Relaxed surfaces of Ba4La2Fe3GaO12F2 (Pmma)

Miller indices refer to the conventional cell with roughly a = 5.6 Å, b = 5.6 Å, c = 21.7 Å. A slab's termination, or an adsorbate's site, needn't be the most stable one. Unless it was free, the lattice is the bulk crystal's, which may come from another functional.

A (001) slab (8 Ba, 4 F, 6 Fe, 2 Ga, 4 La and 24 O atoms), relaxed in r2SCAN+U:
48
Lattice="5.5907 0 0 0 5.5908 0 0 0 35.4817" pbc="T T F"
F 1.398 0 8.037
F 4.193 2.795 8.05
Ba 4.193 0 8.636
Ba 1.398 2.795 8.636
O 0 1.397 10.398
O 2.795 1.397 10.398
O 0 4.193 10.398
O 2.795 4.193 10.398
Fe 1.398 0 10.709
Fe 4.193 2.795 10.691
Ba 4.193 0 12.547
Ba 1.398 2.795 12.547
O 1.398 0 12.634
O 4.193 2.795 12.614
Ga 1.398 0 14.61
Fe 4.193 2.795 14.586
O 0.012 1.385 14.769
O 2.783 1.385 14.769
O 0.012 4.206 14.769
O 2.783 4.206 14.769
La 4.193 0 16.334
La 1.398 2.795 16.332
O 1.398 0 16.796
O 4.193 2.795 16.804
O 4.193 0 18.686
O 1.398 2.795 18.677
La 1.398 0 19.148
La 4.193 2.795 19.15
O 2.807 1.385 20.713
O 5.579 1.385 20.713
O 2.807 4.206 20.713
O 5.579 4.206 20.713
Ga 4.193 0 20.872
Fe 1.398 2.795 20.896
O 4.193 0 22.848
Ba 1.398 0 22.934
O 1.398 2.795 22.868
Ba 4.193 2.795 22.935
Fe 4.193 0 24.773
Fe 1.398 2.795 24.791
O 0 1.397 25.084
O 2.796 1.397 25.084
O 0 4.193 25.084
O 2.796 4.193 25.084
Ba 1.398 0 26.846
Ba 4.193 2.795 26.846
F 4.193 0 27.445
F 1.398 2.795 27.432

A (111) slab (24 Ba, 12 F, 18 Fe, 6 Ga, 12 La and 72 O atoms), relaxed in r2SCAN+U:
144
Lattice="7.9065 0 0 3.9533 22.0863 0 0 0 28.1539" pbc="T T F"
O 0.973 2.524 7.779
O 4.958 2.527 7.78
Fe 2.965 2.919 8.036
Fe 6.921 3.025 8.032
O 6.922 4.852 8.339
O 2.963 4.705 8.373
O 4.814 6.931 8.713
O 9.022 6.933 8.715
Ga 2.965 6.521 8.769
Fe 6.927 6.747 8.781
O 6.92 8.753 9.408
F 4.942 19.999 9.441
F 8.893 19.997 9.437
Ba 4.964 0.494 9.548
Ba 0.967 0.495 9.552
La 2.952 11.245 9.587
O 4.958 12.57 9.609
O 8.865 12.61 9.639
La 6.911 11.056 9.74
O 2.965 2.148 9.801
O 6.919 2.251 9.811
O 2.967 9.104 9.855
Ba 0.971 4.363 10.235
Ba 4.961 4.363 10.228
Ba 6.928 14.941 10.18
Ba 2.958 15.027 10.158
O 4.933 16.882 10.431
O 8.902 16.875 10.43
O 2.966 6.412 10.682
O 6.919 6.395 10.671
Ba 6.919 18.786 10.684
Ba 10.87 18.813 10.697
La 4.91 8.08 10.887
La 8.932 8.086 10.897
O 5.2 10.422 11.427
O 8.659 10.448 11.414
F 6.918 21.57 11.389
F 10.872 21.571 11.377
O 2.945 12.323 11.651
Ga 8.877 12.544 11.689
Fe 4.956 12.561 11.703
O 6.929 12.579 11.68
O 0.985 1.837 11.787
O 4.946 1.826 11.783
Fe 2.968 2.12 11.892
Fe 6.916 2.156 11.906
O 4.877 14.505 11.961
O 8.965 14.485 11.956
O 2.975 3.987 12.206
O 6.909 4.022 12.229
Fe 4.934 16.411 12.324
Fe 8.901 16.398 12.327
O 6.92 16.652 12.398
O 10.868 16.712 12.409
Fe 2.972 5.931 12.576
Ga 6.917 5.986 12.583
O 4.964 6.139 12.596
O 8.876 6.118 12.588
F 4.952 19.118 12.858
F 8.883 19.12 12.854
O 2.93 8.138 13.066
O 6.951 8.101 13.064
La 2.958 10.47 13.437
La 6.917 10.467 13.387
Ba 4.942 21.819 13.454
Ba 8.894 21.821 13.462
O 4.924 12.11 13.63
O 8.903 12.118 13.601
O 2.965 1.501 13.775
O 6.917 1.505 13.78
Ba 2.964 14.233 14.009
Ba 6.915 14.237 14.002
Ba 0.987 3.606 14.144
Ba 4.943 3.603 14.15
O 4.941 16.334 14.373
O 8.893 16.338 14.378
O 6.934 5.73 14.523
O 2.956 5.721 14.552
La 8.901 7.37 14.715
Ba 6.917 18.104 14.691
Ba 10.87 18.106 14.699
La 4.941 7.373 14.766
O 4.907 9.739 15.089
O 8.928 9.702 15.087
F 6.928 20.804 15.299
F 10.86 20.807 15.295
O 2.982 11.722 15.564
O 6.894 11.701 15.556
Ga 4.942 11.853 15.57
Fe 8.887 11.908 15.576
O 0.99 1.128 15.744
O 4.938 1.187 15.755
Fe 2.957 1.442 15.826
Fe 6.924 1.429 15.829
O 4.949 13.818 15.924
O 8.884 13.853 15.947
O 6.981 3.334 16.192
O 2.893 3.355 16.197
Fe 4.942 15.684 16.247
Fe 8.89 15.72 16.26
Fe 6.902 5.279 16.449
O 2.967 16.002 16.366
O 6.912 16.012 16.37
Ga 2.981 5.296 16.463
O 4.929 5.26 16.473
O 1.007 5.516 16.501
O 3.199 7.392 16.738
O 6.659 7.418 16.726
F 4.94 18.353 16.776
F 8.894 18.355 16.765
La 2.926 9.754 17.255
La 6.948 9.759 17.266
O 4.939 11.444 17.482
O 8.892 11.428 17.471
Ba 4.942 21.113 17.456
Ba 8.893 21.14 17.469
O 2.956 0.964 17.723
O 6.926 0.958 17.722
Ba 2.98 13.477 17.917
Ba 6.897 13.476 17.924
Ba 0.993 2.812 17.995
Ba 4.93 2.899 17.973
O 8.892 8.737 18.298
O 4.939 15.588 18.342
La 4.948 6.783 18.413
O 8.893 15.691 18.352
O 2.993 5.23 18.514
O 6.901 5.27 18.544
La 8.906 6.595 18.565
Ba 6.894 17.345 18.604
Ba 10.891 17.344 18.601
O 4.938 9.086 18.745
F 6.918 19.928 18.716
F 10.87 19.927 18.711
O 2.836 10.907 19.438
O 7.044 10.908 19.44
Fe 4.931 11.092 19.372
Ga 8.893 11.318 19.384
O 4.936 12.987 19.814
O 8.896 13.134 19.781
Fe 4.937 14.815 20.12
Fe 8.893 14.921 20.117
O 2.979 15.315 20.375
O 6.9 15.312 20.373

A (110) slab (24 Ba, 12 F, 18 Fe, 6 Ga, 12 La and 72 O atoms), relaxed in r2SCAN+U:
144
Lattice="7.9065 0 0 0 21.7296 0 0 0 25.7181" pbc="T T F"
O 0.967 3.574 7.711
O 4.965 3.577 7.712
O 4.959 13.749 7.842
Fe 2.965 3.933 7.897
Fe 6.921 4.037 7.873
O 2.964 5.766 7.906
O 6.923 5.913 7.857
O 1.118 8.032 7.883
O 4.814 8.029 7.882
O 0.96 13.791 7.868
O 1.004 18.162 7.915
O 4.924 18.174 7.916
Ga 2.966 7.611 8.003
Fe 6.927 7.823 7.981
Ba 2.958 16.148 8.023
Ba 6.928 16.063 8.046
Ba 6.92 19.847 7.985
Ba 2.962 19.902 8.01
La 2.956 12.41 8.055
La 6.911 12.244 8.23
F 6.92 0.61 8.303
F 2.965 0.678 8.299
O 6.92 9.951 8.28
O 2.968 10.354 8.654
Ba 0.969 1.713 9.675
Ba 4.962 1.712 9.673
O 2.965 3.545 9.778
O 6.92 3.629 9.767
Ba 0.976 5.705 9.787
Ba 4.958 5.704 9.781
La 1.024 9.507 9.844
La 4.913 9.5 9.836
O 1.052 15.993 9.828
O 4.884 16.014 9.827
O 2.967 7.842 9.911
O 6.92 7.825 9.905
O 2.946 13.833 9.905
Ga 0.971 14.024 9.925
Fe 4.958 14.042 9.939
O 6.93 14.071 9.9
Fe 0.995 17.927 9.945
Fe 4.934 17.939 9.938
O 6.92 18.149 9.911
O 2.962 18.204 9.925
F 0.983 20.492 9.901
F 4.945 20.494 9.902
O 0.766 11.94 9.971
O 5.188 11.918 9.985
F 2.966 1.022 11.848
F 6.917 1.018 11.833
O 0.984 3.484 11.777
O 4.947 3.474 11.773
Fe 2.968 3.795 11.773
Fe 6.916 3.829 11.778
O 2.974 5.696 11.824
O 6.911 5.73 11.84
Ga 6.918 7.712 11.849
O 0.969 7.863 11.844
Fe 2.971 7.663 11.852
O 4.965 7.881 11.851
La 6.918 12.273 11.942
O 0.997 13.94 11.87
O 4.924 13.937 11.901
O 0.984 18.202 11.925
O 4.944 18.197 11.92
O 2.934 9.929 11.997
O 6.947 9.896 11.999
La 2.956 12.284 11.987
Ba 2.965 16.09 11.959
Ba 6.914 16.09 11.953
Ba 2.966 20.009 11.964
Ba 6.915 20.005 11.952
La 0.996 9.442 13.729
O 1.019 11.796 13.719
O 4.911 11.83 13.717
Ba 0.986 1.716 13.752
Ba 4.944 1.721 13.764
O 2.968 3.524 13.792
O 6.915 3.528 13.797
Ba 0.987 5.636 13.758
Ba 4.944 5.636 13.764
O 2.955 7.786 13.846
O 6.935 7.788 13.815
La 4.94 9.453 13.774
O 6.894 13.844 13.866
O 2.983 13.864 13.872
Ga 4.941 14.013 13.867
Fe 0.981 14.062 13.864
O 0.978 16.03 13.892
O 4.948 15.995 13.877
Fe 0.983 17.931 13.943
Fe 4.942 17.897 13.939
O 2.968 18.241 13.94
O 6.912 18.252 13.944
F 0.986 20.703 13.869
F 4.941 20.708 13.885
O 3.186 9.786 15.745
O 6.67 9.807 15.731
F 2.97 1.234 15.815
F 6.913 1.232 15.815
O 0.99 3.522 15.792
O 4.938 3.577 15.806
Fe 2.957 3.799 15.772
Fe 6.924 3.787 15.779
Ga 2.981 7.702 15.791
O 4.929 7.655 15.816
Fe 6.9 7.684 15.777
O 1.006 7.893 15.811
O 0.985 13.884 15.805
O 4.938 13.901 15.811
O 2.9 5.733 15.888
O 6.975 5.712 15.889
La 2.928 12.218 15.872
La 6.945 12.226 15.881
Ba 2.976 16.021 15.928
Ba 6.901 16.021 15.936
O 4.938 18.097 15.95
O 0.987 18.18 15.938
Ba 2.983 20.013 16.042
Ba 6.896 20.013 16.044
O 0.984 11.371 17.063
O 4.938 11.775 17.436
F 0.987 21.048 17.417
F 4.937 21.116 17.414
La 4.947 9.482 17.487
Ba 0.99 1.823 17.707
Ba 4.938 1.879 17.731
Ba 0.994 5.578 17.694
Ba 4.93 5.662 17.67
La 0.996 9.316 17.662
Fe 4.93 13.902 17.735
Ga 0.986 14.115 17.713
O 2.947 3.564 17.801
O 6.935 3.551 17.801
O 2.992 7.935 17.849
O 2.834 13.693 17.833
O 7.044 13.696 17.834
O 0.989 15.959 17.811
Fe 4.937 17.689 17.843
Fe 0.987 17.792 17.819
O 6.9 7.976 17.874
O 4.936 15.812 17.859
O 6.894 18.148 18.005
O 2.985 18.152 18.006
